Relaxed surfaces of Ca7Sn3O2 (Cmmm)

Miller indices refer to the conventional cell with roughly a = 4.9 Å, b = 24.7 Å, c = 4.8 Å. A slab's termination, or an adsorbate's site, needn't be the most stable one. Unless it was free, the lattice is the bulk crystal's, which may come from another functional.

A (010) slab (7 Ca, 2 O and 3 Sn atoms), relaxed in RPBE with the first 2 atoms held:
12
Lattice="4.8391 0 0 0 4.9318 0 0 0 24.9882" pbc="T T F"
Ca 0 0 12.494
Sn 2.42 2.466 12.494
Ca 0 0 7.485
Sn 2.42 2.466 7.756
Ca 2.42 0 10.019
Ca 0 2.466 10.031
O 0 0 10.05
O 0 0 14.938
Ca 2.42 0 14.969
Ca 0 2.466 14.957
Sn 2.42 2.466 17.233
Ca 0 0 17.503

A (010) slab with N added as an adsorbate (14 Ca, 1 N, 4 O and 6 Sn atoms), relaxed in RPBE with the first 14 atoms held:
25
Lattice="4.8391 4.9318 0 -4.8391 4.9318 0 0 0 24.9882" pbc="T T F"
Ca 0 0 6.235
Ca 0 4.932 6.235
Sn -2.42 2.466 6.506
Sn 2.42 2.466 6.506
O 0 0 8.8
Ca 0 2.466 8.781
Ca -2.42 4.932 8.769
O 0 4.932 8.8
Ca 2.42 4.932 8.769
Ca 0 7.398 8.781
Ca 0 0 11.244
Sn -2.42 2.466 11.244
Sn 2.42 2.466 11.244
Ca 0 4.932 11.244
O 0 0.043 13.7
Ca 0 2.466 13.696
Ca -2.42 4.932 13.689
O 0 4.889 13.7
Ca 2.42 4.932 13.689
Ca 0 7.398 13.692
Sn -2.357 7.398 16.096
N 0 7.398 16.105
Sn 2.357 7.398 16.096
Ca 0 5.089 16.296
Ca 0 9.706 16.296

A (010) slab with N added as an adsorbate (14 Ca, 1 N, 4 O and 6 Sn atoms), relaxed in RPBE with the first 14 atoms held:
25
Lattice="4.8391 4.9318 0 -4.8391 4.9318 0 0 0 24.9882" pbc="T T F"
Ca 0 0 6.235
Ca 0 4.932 6.235
Sn -2.42 2.466 6.506
Sn 2.42 2.466 6.506
O 0 0 8.8
Ca 0 2.466 8.781
Ca -2.42 4.932 8.769
O 0 4.932 8.8
Ca 2.42 4.932 8.769
Ca 0 7.398 8.781
Ca 0 0 11.244
Sn -2.42 2.466 11.244
Sn 2.42 2.466 11.244
Ca 0 4.932 11.244
O -0.011 0.011 13.64
O 0.011 4.943 13.64
Ca -0.061 2.465 13.68
Ca -2.42 4.924 13.708
Ca 2.42 4.915 13.742
Ca 0.061 7.397 13.68
Sn -2.42 7.183 15.969
N 2.42 4.348 16.061
Sn -2.42 2.727 16.176
Ca 0.269 4.95 16.371
Ca 4.57 4.95 16.371

A (010) slab with N added as an adsorbate (14 Ca, 1 N, 4 O and 6 Sn atoms), relaxed in RPBE with the first 14 atoms held:
25
Lattice="4.8391 4.9318 0 -4.8391 4.9318 0 0 0 24.9882" pbc="T T F"
Ca 0 0 6.235
Ca 0 4.932 6.235
Sn -2.42 2.466 6.506
Sn 2.42 2.466 6.506
O 0 0 8.8
Ca 0 2.466 8.781
Ca -2.42 4.932 8.769
O 0 4.932 8.8
Ca 2.42 4.932 8.769
Ca 0 7.398 8.781
Ca 0 0 11.244
Sn -2.42 2.466 11.244
Sn 2.42 2.466 11.244
Ca 0 4.932 11.244
Ca -2.42 4.772 13.596
O 0.03 4.936 13.748
O 4.808 4.936 13.748
Ca 0.353 2.504 13.847
Ca 2.419 5.252 13.782
Ca -0.355 7.436 13.846
N -2.42 6.458 15.246
Sn -2.419 2.468 16.129
Ca -4.383 5.202 16.209
Ca -0.454 5.202 16.208
Sn 2.42 3.102 16.732

A (010) slab (14 Ca, 4 O and 6 Sn atoms), relaxed in RPBE with the first 14 atoms held:
24
Lattice="4.8391 4.9318 0 -4.8391 4.9318 0 0 0 24.9882" pbc="T T F"
Ca 0 0 6.235
Ca 0 4.932 6.235
Sn -2.42 2.466 6.506
Sn 2.42 2.466 6.506
O 0 0 8.8
Ca 0 2.466 8.781
Ca -2.42 4.932 8.769
O 0 4.932 8.8
Ca 2.42 4.932 8.769
Ca 0 7.398 8.781
Ca 0 0 11.244
Sn -2.42 2.466 11.244
Sn 2.42 2.466 11.244
Ca 0 4.932 11.244
Ca 0 2.466 13.711
Ca -2.42 4.932 13.723
O 0 4.933 13.679
Ca 2.42 4.932 13.723
Ca 0 7.398 13.711
O 0 9.862 13.679
Sn -2.418 2.466 15.998
Sn 2.418 2.466 15.998
Ca 0 4.934 16.261
Ca 0 9.861 16.261
